Relaxed structures: Na4MnN2S

One point defect at a time was put into Na4MnN2S: S-on-N antisite; Na vacancy (10-fold site). The perfect cell has 32 atoms. Its lattice was held, and the atoms relaxed.

Na4MnN2S (P4/mmm), relaxed in PBEsol (VASP):
{"group": "P4/mmm", "cell": {"a": 3.693, "c": 8.875}, "sites": [["Mn", "1d", 0.5, 0.5, 0.5], ["N", "2e", 0, 0.5, 0.5], ["Na", "2g", 0, 0, 0.3277], ["Na", "2h", 0.5, 0.5, 0.1406], ["S", "1a", 0, 0, 0]]}

A neutral S-on-N antisite in Na4MnN2S (P4/mmm), 32-atom cell, relaxed in PBEsol (VASP):
32
Lattice="0 7.3851 0 -7.3851 0 0 3.6925 3.6925 8.8748" pbc="T T T"
S -3.689 3.695 0.098
S -0.004 7.22 0.097
Na -5.292 5.645 1.17
Na -2.102 5.656 1.167
Na -5.713 1.846 1.277
Na -1.667 1.846 1.28
Na -0.01 4.327 2.479
Na -3.685 3.638 2.947
Na -0.004 7.08 2.886
Na -3.69 7.434 2.986
S 0.006 2.083 3.459
N -3.683 5.521 4.41
N -1.859 3.66 4.549
N 1.863 3.669 4.518
Mn 1.812 5.444 4.494
Mn -1.828 5.458 4.501
N -1.829 7.433 4.528
N 1.831 7.415 4.524
Mn -5.375 9.166 4.527
Mn -2.004 9.186 4.539
N -0.007 5.501 4.598
N -3.695 9.258 4.716
Na 0.009 3.562 5.968
Na -3.693 7.242 5.986
Na 0.001 7.442 5.989
Na -3.699 3.797 6.109
Na -1.744 5.534 7.64
Na 1.743 5.536 7.646
Na 1.963 9.14 7.591
Na -1.959 9.151 7.589
S -3.688 7.276 8.66
S -0.004 3.76 8.828

A neutral Na vacancy (10-fold site) in Na4MnN2S (P4/mmm), 32-atom cell, spin-polarized, relaxed in PBEsol (VASP):
{"group": "I4mm", "cell": {"a": 7.385, "c": 17.75}, "sites": [["Mn", "2a", 0, 0, 0.5107], ["Mn", "2a", 0, 0, 0.9846], ["Mn", "4b", 0, 0.5, 0.4977], ["N", "8d", 0, 0.251, 0.5086], ["N", "8d", 0, 0.251, 0.9868], ["Na", "2a", 0, 0, 0.2478], ["Na", "2a", 0, 0, 0.676], ["Na", "2a", 0, 0, 0.8196], ["Na", "4b", 0, 0.5, 0.1781], ["Na", "4b", 0, 0.5, 0.3175], ["Na", "8c", 0.2304, 0.2304, 0.0871], ["Na", "8c", 0.2304, 0.2304, 0.4084], ["S", "8c", 0.2437, 0.2437, 0.7477]]}
